Relaxed surfaces of Ta2Pt3Se4S4 (Pbam)

Miller indices refer to the conventional cell with roughly a = 15.2 Å, b = 10.6 Å, c = 3.4 Å. A slab's termination, or an adsorbate's site, needn't be the most stable one. Unless it was free, the lattice is the bulk crystal's, which may come from another functional.

A (111) slab (24 Pt, 32 S, 32 Se and 16 Ta atoms), relaxed in r2SCAN+rVV10 with the first 36 atoms held:
104
Lattice="11.1665 0 0 1.1023 15.3589 0 0 0 27.9964" pbc="T T F"
Se 6.799 10.755 11.733
Pt 11.01 4.981 11.878
S 2.175 10.157 11.925
Ta 10.632 14.15 11.894
Se 1.54 3.013 12.016
Se 3.442 0.392 12.079
Se 9.577 8.397 12.151
Ta 4.498 9.925 12.661
Pt 8.495 12.479 12.691
S 9.258 3.77 12.908
S 4.113 12.311 13.061
Pt 4.876 3.602 13.278
Ta 8.873 6.157 13.308
Se 3.794 7.685 13.818
Se 8.826 0.331 13.89
S 11.196 5.925 14.044
Se 11.831 13.068 13.953
Ta 2.739 1.931 14.075
Pt 2.361 11.101 14.091
Se 6.572 5.326 14.236
S 7.207 13.529 14.38
S 9.145 11.097 14.497
Pt 0 0 14.61
Pt 6.134 7.679 14.61
S 3.124 4.262 14.723
S 5.062 1.83 14.84
Se 5.697 10.033 14.985
Pt 9.908 4.258 15.129
Ta 9.53 13.428 15.145
S 1.073 9.434 15.177
Se 0.438 2.291 15.267
Se 3.442 15.028 15.33
Se 8.474 7.674 15.402
Ta 3.396 9.202 15.913
Pt 7.393 11.757 15.943
S 8.156 3.048 16.159
Se 2.511 14.701 6.765
S 6.776 4.414 7.764
S 9.756 14.914 7.83
Se 8.637 7.153 7.875
Ta 4.556 3.757 7.967
S 3.328 5.753 8.094
Se 7.773 11.542 8.159
Se 10.411 8.679 8.256
S 11.451 12.166 8.268
Pt 3.787 13.369 8.33
Se 2.115 3.036 8.464
S 3.479 11.044 8.537
Ta 11.931 14.413 8.539
Se 4.67 1.266 8.645
Pt 2.176 0.569 8.769
Pt 7.972 9.275 8.912
Pt 1.24 5.247 9.014
Ta 5.718 10.936 9.391
Pt 9.641 13.131 9.439
S 10.289 4.516 9.653
Pt 5.8 4.473 9.988
Ta 9.942 6.874 10.084
S 5.318 13.184 10.062
Se 10.056 0.896 10.429
Se 4.961 8.547 10.418
Ta 3.747 2.572 10.725
S 1.069 6.778 10.768
Se 1.777 13.728 10.834
Pt 3.515 11.814 10.877
Se 7.615 6.017 11.01
S 8.325 14.243 11.082
S 10.216 11.785 11.269
Pt 1.107 0.674 11.431
Pt 7.207 8.386 11.402
S 6.072 2.635 11.482
S 4.096 4.922 11.489
S 3.12 11.633 16.252
Pt 3.735 2.832 16.585
Ta 7.747 5.413 16.604
Se 2.711 6.929 17.069
Se 8.975 15.064 17.132
Ta 1.533 1.132 17.2
S 10.109 5.18 17.278
Pt 1.409 10.5 17.33
Se 10.758 12.434 17.316
Se 5.438 4.5 17.547
Pt 5.161 6.886 17.537
S 6.149 13.181 17.539
S 7.762 10.542 17.954
Pt 11.253 14.724 18.03
S 2.019 3.45 18.102
S 3.811 1.085 18.21
Se 4.592 9.081 18.267
Pt 8.896 3.493 18.373
Ta 8.358 12.883 18.406
S 11.199 8.901 18.474
Pt 5.631 11.182 18.511
Se 7.347 6.957 18.662
Se 10.606 1.633 18.797
Se 2.397 14.485 18.886
Ta 2.191 8.506 19.133
S 7.009 2.29 19.386
S 2.568 10.942 19.365
Pt 1.958 1.585 19.613
Ta 7.008 4.566 19.654
S 9.13 4.706 20.478
Se 8.458 13.367 20.641
Se 2.335 7.25 21.059

A (201) slab (24 Pt, 32 S, 32 Se and 16 Ta atoms), relaxed in r2SCAN+rVV10 with the first 40 atoms held:
104
Lattice="10.601 0 0 0 16.554 0 0 0 27.6105" pbc="T T F"
Se 5.761 6.123 11.789
Se 10.14 14.4 11.789
Ta 2.304 2.346 11.958
S 4.751 2.406 11.986
Ta 2.996 10.623 11.958
S 0.549 10.683 11.986
S 8.01 3.743 12.612
S 7.891 12.02 12.612
Se 2.836 8.126 12.726
Se 2.465 16.403 12.726
Pt 0 0 12.797
Pt 5.301 8.277 12.797
Se 8.136 0.151 12.868
Se 7.765 8.428 12.868
S 2.71 4.534 12.982
S 2.591 12.811 12.982
Ta 7.605 5.931 13.636
S 10.052 5.871 13.608
S 5.85 14.148 13.608
Ta 8.297 14.208 13.636
Se 0.461 2.154 13.805
Se 4.84 10.431 13.805
Pt 3.975 2.923 14.165
Pt 1.326 11.2 14.165
Pt 9.275 3.867 14.607
Pt 6.626 12.144 14.607
Se 5.761 4.636 14.966
Se 10.14 12.913 14.966
Ta 2.304 0.859 15.136
Ta 2.996 9.136 15.136
S 4.751 0.919 15.164
S 0.549 9.196 15.164
S 8.01 2.256 15.789
S 7.891 10.533 15.789
Se 2.836 6.639 15.904
Se 2.465 14.916 15.904
Pt 5.301 6.79 15.975
Se 7.765 6.941 16.045
Pt 0 15.067 15.975
Se 8.136 15.218 16.045
Se 1.037 5.052 6.786
S 3.612 13.364 7.264
Se 6.016 7.658 8.141
Pt 1.546 14.329 8.068
Pt 10.194 5.815 8.497
Se 10.21 15.739 8.453
S 4.398 4.477 8.68
Ta 1.962 4.265 8.925
Pt 3.978 6.722 8.867
Ta 3.093 12.036 9.118
S 7.193 13.87 9.118
Pt 4.796 14.367 9.196
S 8.118 5.297 9.345
Se 2.687 9.567 9.324
Se 2.388 1.646 9.369
Se 8.085 1.452 9.5
Pt 5.239 9.531 9.479
Pt 10.546 1.325 9.6
Se 7.688 9.832 9.581
S 2.582 14.665 9.958
S 9.964 7.326 10.244
S 2.297 6.109 10.323
Ta 7.536 7.488 10.367
Ta 8.258 15.761 10.354
Se 0.283 3.476 10.721
Se 4.984 11.654 10.702
S 5.745 15.8 10.744
Pt 1.487 12.697 10.892
Pt 3.865 4.457 11.031
Pt 9.215 5.397 11.444
Pt 6.628 13.721 11.459
S 2.715 3.045 16.173
S 2.602 11.333 16.153
S 10.051 4.367 16.768
Ta 7.581 4.451 16.835
S 5.86 12.655 16.776
Ta 8.33 12.734 16.82
Se 0.486 0.612 17.039
Se 4.833 8.913 17.01
Pt 4.001 1.422 17.323
Pt 1.32 9.731 17.335
Pt 9.326 2.364 17.753
Pt 6.598 10.66 17.756
S 4.797 15.879 18.142
Se 5.72 3.171 18.199
S 0.533 7.661 18.214
Se 10.23 11.53 18.231
Ta 2.847 7.729 18.352
Ta 2.5 15.935 18.364
Pt 0.203 13.785 18.835
S 7.863 0.82 18.986
Pt 5.248 5.381 19.005
S 8.111 9.117 18.951
Se 8.418 13.826 19.242
S 2.678 1.498 19.321
Se 7.662 5.565 19.258
S 2.642 9.864 19.297
Se 2.844 5.402 19.575
Ta 7.863 3.001 19.701
Ta 8.072 11.284 19.691
S 10.123 3.217 19.911
S 5.829 11.534 19.94
Se 2.102 14.315 20.14
Se 4.256 7.109 20.452
